Relaxed structures: R-3m Ti8C5(0001) on P63/mmc Mg(10-10)

1 cell of Ti8C5(0001) on 2 of Mg(10-10), with [2-1-10] along [1-21-3]; the film is strained by +2.7% and −1.1% in the plane and −0.4% along its normal. The learned potential PET-MAD placed the film on the substrate, for up to three pairs of terminations. DFT then relaxed up to 6 Å on each side of the interface, with the rest of the substrate held and the rest of the film rigid, and the same atoms of each slab alone.

The interface (15 C, 20 Mg and 24 Ti atoms), relaxed in r2SCAN+rVV10:
59
Lattice="3.1418 5.2365 0 -3.1418 5.2365 0 0 0 40.32" pbc="T T F"
Mg -0.004 3.925 7.199
Mg -0.004 9.161 7.199
Mg -1.575 6.543 7.963
Mg 1.567 6.543 7.963
Mg -1.574 3.926 9.889
Mg 1.568 3.927 9.889
Mg -0.002 1.31 10.741
Mg -0.002 6.546 10.741
Mg 0 3.927 12.595
Mg 0 9.164 12.595
Mg -1.571 6.546 13.502
Mg 1.571 6.546 13.502
Mg -1.573 3.893 15.532
Mg 1.569 3.894 15.469
Mg -0.01 1.277 16.067
Mg 0.005 6.514 16.067
Mg -0.001 4.503 18.417
Mg -0.009 9.739 18.417
Mg -1.575 7.09 18.56
Mg 1.567 7.155 18.582
C 1.566 3.677 19.708
Ti 0.062 2.799 21.023
Ti 1.565 5.34 21.037
Ti -0.073 8.036 21.023
Ti -1.577 5.375 21.095
C 0.004 4.517 22.189
C -1.577 7.143 22.185
C 1.565 7.139 22.192
C -0.015 9.753 22.19
Ti 0.048 1.015 23.369
Ti -1.576 3.684 23.355
Ti 1.565 3.654 23.357
Ti -0.06 6.253 23.369
C -1.577 5.38 24.653
Ti -0.058 4.524 25.934
Ti 0.052 9.746 25.934
Ti -1.581 7.073 25.951
Ti 1.567 7.107 25.96
C -0.004 1.01 27.111
C -1.577 3.628 27.109
C 1.566 3.627 27.11
C -0.005 6.247 27.112
Ti -0.065 2.749 28.286
Ti -1.576 5.385 28.261
Ti 1.575 5.42 28.271
Ti 0.046 7.971 28.285
C 1.566 7.101 29.563
Ti -0.083 1.005 30.832
Ti 0.072 6.24 30.833
Ti -1.576 3.532 30.85
Ti 1.566 3.587 30.912
C -1.576 5.35 31.97
C -0.003 2.72 32.064
C 1.566 5.33 32.072
C -0.008 7.955 32.063
Ti -0.056 4.498 33.121
Ti -1.578 7.04 33.12
Ti 0.043 9.733 33.122
Ti 1.565 7.093 33.179

The slab of P63/mmc Mg(10-10) alone (20 Mg atoms), relaxed in r2SCAN+rVV10:
20
Lattice="3.1418 5.2365 0 -3.1418 5.2365 0 0 0 25.6" pbc="T T F"
Mg -0.004 3.925 6.948
Mg -0.004 9.161 6.948
Mg -1.575 6.543 7.712
Mg 1.567 6.543 7.712
Mg -1.574 3.926 9.639
Mg 1.568 3.927 9.639
Mg -0.002 1.31 10.491
Mg -0.002 6.546 10.491
Mg 0 3.927 12.345
Mg 0 9.164 12.345
Mg -1.571 6.546 13.252
Mg 1.571 6.546 13.252
Mg -1.57 3.928 15.104
Mg 1.572 3.928 15.104
Mg 0 1.31 15.958
Mg 0 6.547 15.958
Mg 0.001 3.93 17.884
Mg 0.001 9.167 17.884
Mg -1.571 6.548 18.652
Mg 1.571 6.548 18.652

The strained slab of R-3m Ti8C5(0001) alone (15 C and 24 Ti atoms), relaxed in r2SCAN+rVV10:
39
Lattice="3.1418 5.2365 0 -3.1418 5.2365 0 0 0 26.88" pbc="T T F"
C 1.563 3.607 6.848
Ti 0.076 2.795 7.946
Ti 1.562 5.307 7.943
Ti -0.093 8.031 7.946
Ti -1.579 5.394 7.969
C 1.563 7.132 9.04
C -0.013 4.516 9.086
C -1.579 7.127 9.104
C -0.003 9.752 9.086
Ti 0.04 1.006 10.273
Ti -1.578 3.669 10.252
Ti 1.562 3.652 10.277
Ti -0.057 6.244 10.273
C -1.58 5.367 11.55
Ti -0.061 4.507 12.835
Ti 0.049 9.729 12.835
Ti -1.584 7.056 12.852
Ti 1.564 7.09 12.861
C -0.007 0.993 14.012
C -1.579 3.611 14.009
C 1.563 3.61 14.011
C -0.008 6.229 14.012
Ti -0.068 2.732 15.186
Ti -1.579 5.368 15.161
Ti 1.572 5.403 15.171
Ti 0.043 7.954 15.185
C 1.563 7.083 16.463
Ti -0.086 0.987 17.733
Ti 0.069 6.222 17.734
Ti -1.579 3.514 17.751
Ti 1.563 3.57 17.812
C -1.579 5.332 18.87
C -0.006 2.703 18.965
C 1.563 5.313 18.973
C -0.011 7.938 18.964
Ti -0.059 4.481 20.022
Ti -1.581 7.022 20.02
Ti 0.04 9.716 20.023
Ti 1.563 7.076 20.08

The interface (15 C, 20 Mg and 24 Ti atoms), relaxed in r2SCAN+rVV10:
59
Lattice="3.1418 5.2365 0 -3.1418 5.2365 0 0 0 40.32" pbc="T T F"
Mg -0.004 3.925 6.643
Mg -0.004 9.161 6.643
Mg -1.575 6.543 7.407
Mg 1.567 6.543 7.407
Mg -1.574 3.926 9.334
Mg 1.568 3.927 9.334
Mg -0.002 1.31 10.186
Mg -0.002 6.546 10.186
Mg 0 3.927 12.04
Mg 0 9.164 12.04
Mg -1.571 6.546 12.947
Mg 1.571 6.546 12.947
Mg -1.574 3.847 14.916
Mg 1.568 3.846 14.915
Mg -0.006 1.227 15.537
Mg 0.001 6.464 15.537
Mg -0.005 4.125 17.786
Mg -0.004 9.361 17.786
Mg -1.575 6.746 18.049
Mg 1.566 6.747 18.065
Ti 1.565 3.371 20.425
Ti 0.02 0.728 20.477
Ti -1.577 3.397 20.46
Ti -0.032 5.964 20.477
C -0.012 2.497 21.549
C 0.001 7.734 21.549
C -1.577 5.108 21.612
C 1.565 5.129 21.551
Ti -1.576 6.919 22.75
Ti 1.565 6.875 22.695
Ti 0.06 4.219 22.761
Ti -0.072 9.457 22.761
C 1.565 3.362 24.045
Ti 0.051 2.49 25.328
Ti 1.561 5.053 25.345
Ti -0.059 7.741 25.328
Ti -1.575 5.088 25.354
C -0.004 4.227 26.505
C -1.577 6.845 26.503
C 1.565 6.844 26.504
C -0.005 9.463 26.506
Ti 0.046 0.715 27.678
Ti -1.567 3.401 27.665
Ti 1.565 3.365 27.654
Ti -0.065 5.966 27.68
C -1.576 5.084 28.962
Ti -0.058 4.207 30.239
Ti 1.564 6.795 30.224
Ti 0.044 9.44 30.239
Ti -1.576 6.773 30.265
C -0.002 0.689 31.416
C -1.577 3.317 31.397
C -0.011 5.925 31.42
C 1.566 3.312 31.485
Ti -1.582 5.059 32.519
Ti -0.109 2.399 32.584
Ti 1.565 5.157 32.58
Ti 0.095 7.636 32.587
C 1.57 6.834 33.716

The strained slab of R-3m Ti8C5(0001) alone (15 C and 24 Ti atoms), relaxed in r2SCAN+rVV10:
39
Lattice="3.1418 5.2365 0 -3.1418 5.2365 0 0 0 26.88" pbc="T T F"
Ti 1.563 3.328 6.807
Ti 0.036 0.694 6.856
Ti -1.579 3.371 6.861
Ti -0.052 5.93 6.855
C -0.016 2.463 7.902
C 1.562 5.1 7.889
C -0.001 7.7 7.902
C -1.579 5.075 7.99
Ti 0.059 4.19 9.141
Ti 1.563 6.839 9.081
Ti -1.578 6.884 9.13
Ti -0.075 9.428 9.141
C 1.562 3.328 10.419
Ti 0.049 2.454 11.693
Ti 1.558 5.017 11.71
Ti -1.577 5.051 11.719
Ti -0.061 7.705 11.693
C -0.007 4.191 12.87
C -1.579 6.809 12.867
C 1.563 6.808 12.869
C -0.007 9.427 12.87
Ti 0.043 0.679 14.043
Ti 1.563 3.329 14.019
Ti -1.57 3.364 14.03
Ti -0.067 5.93 14.044
C -1.579 5.048 15.326
Ti -0.061 4.17 16.603
Ti -1.578 6.737 16.63
Ti 1.562 6.759 16.589
Ti 0.042 9.404 16.604
C -0.005 0.653 17.781
C -1.58 3.28 17.762
C 1.564 3.276 17.85
C -0.013 5.889 17.784
Ti -0.111 2.363 18.948
Ti -1.584 5.023 18.884
Ti 1.562 5.121 18.945
Ti 0.093 7.6 18.951
C 1.567 6.798 20.081
